Relaxed surfaces of Hf4N5 (I4/m)

Miller indices refer to the conventional cell with roughly a = 7.1 Å, c = 4.4 Å. A slab's termination, or an adsorbate's site, needn't be the most stable one. Unless it was free, the lattice is the bulk crystal's, which may come from another functional.

A (001) slab (20 Hf and 25 N atoms), relaxed in LDA:
45
Lattice="7.047 0 0 0 7.047 0 0 0 23.7429" pbc="T T F"
N 0 0 7.295
Hf 2.096 0.772 7.582
N 4.28 1.232 7.563
Hf 6.275 2.096 7.582
N 1.232 2.767 7.563
N 5.815 4.28 7.563
Hf 0.772 4.951 7.582
N 2.767 5.815 7.563
Hf 4.951 6.275 7.582
N 2.19 0.755 9.641
N 6.292 2.19 9.641
N 0.755 4.857 9.641
N 4.857 6.292 9.641
Hf 4.234 1.484 9.72
Hf 1.484 2.813 9.72
N 3.523 3.523 9.742
Hf 5.563 4.234 9.72
Hf 2.813 5.563 9.72
N 0 0 11.871
Hf 2.039 0.73 11.871
N 4.263 1.29 11.871
Hf 6.317 2.039 11.871
N 1.29 2.784 11.871
N 5.757 4.263 11.871
Hf 0.73 5.008 11.871
N 2.784 5.757 11.871
Hf 5.008 6.317 11.871
Hf 4.234 1.484 14.023
Hf 1.484 2.813 14.023
N 3.523 3.523 14.001
Hf 5.563 4.234 14.023
Hf 2.813 5.563 14.023
N 2.19 0.755 14.102
N 6.292 2.19 14.102
N 0.755 4.857 14.102
N 4.857 6.292 14.102
Hf 2.096 0.772 16.161
N 4.28 1.232 16.18
Hf 6.275 2.096 16.161
N 1.232 2.767 16.18
N 5.815 4.28 16.18
Hf 0.772 4.951 16.161
N 2.767 5.815 16.18
Hf 4.951 6.275 16.161
N 0 0 16.448

A (130) slab (20 Hf and 25 N atoms), relaxed in LDA:
45
Lattice="4.3715 0 0 2.1857 11.1423 0 0 0 24.154" pbc="T T F"
N 4.371 2.208 7.378
N 2.186 4.394 7.633
N 4.371 6.495 7.618
Hf 2.186 6.882 7.579
N 2.186 0.13 7.722
Hf 4.371 4.394 7.734
Hf 2.186 10.996 7.678
Hf 2.186 2.205 7.77
N 2.186 8.909 7.752
N 2.186 6.686 9.62
N 2.186 11.022 9.729
N 2.186 2.235 9.829
N 4.371 4.554 9.797
Hf 4.371 11.079 9.826
Hf 2.186 4.449 9.859
Hf 4.371 6.766 9.886
Hf 2.186 8.863 9.866
N 4.371 8.916 10.019
Hf 2.186 2.192 11.916
N 2.186 0.029 11.964
N 2.186 4.332 12.031
Hf 4.371 4.544 11.973
N 4.371 6.685 12.077
N 2.186 9.039 12.123
Hf 4.371 0.036 12.238
N 4.371 2.199 12.19
Hf 4.371 8.827 12.181
N 4.371 4.455 14.135
Hf 4.371 2.292 14.328
Hf 2.186 4.508 14.288
Hf 4.371 6.605 14.268
Hf 2.186 8.921 14.295
N 2.186 11.135 14.325
N 2.186 2.349 14.425
N 4.371 8.816 14.357
N 2.186 6.685 14.534
Hf 4.371 0.024 16.384
N 4.371 2.098 16.432
N 2.186 4.462 16.402
Hf 4.371 8.976 16.42
Hf 2.186 2.375 16.476
N 4.371 6.876 16.536
N 2.186 8.977 16.521
Hf 2.186 6.488 16.575
N 2.186 0.021 16.776

A (100) slab (12 Hf and 15 N atoms), relaxed in LDA:
27
Lattice="4.3715 0 0 0 7.047 0 0 0 24.9968" pbc="T T F"
N 2.186 6.427 7.562
Hf 0 6.412 7.679
N 0 1.233 8.252
Hf 2.186 1.543 8.337
N 2.186 3.423 9.098
Hf 2.186 5.395 9.52
N 0 5.736 9.608
N 2.186 0.784 10.217
Hf 0 0.722 10.529
Hf 2.186 2.772 11.111
N 0 2.747 11.235
N 2.186 4.826 11.675
Hf 0 4.97 11.695
N 0 0 12.498
Hf 0 2.077 13.301
N 2.186 2.221 13.322
N 0 4.3 13.762
Hf 2.186 4.275 13.886
Hf 0 6.325 14.468
N 2.186 6.263 14.78
N 0 1.311 15.389
Hf 2.186 1.652 15.477
N 2.186 3.624 15.899
Hf 2.186 5.504 16.66
N 0 5.814 16.745
Hf 0 0.635 17.318
N 2.186 0.62 17.435
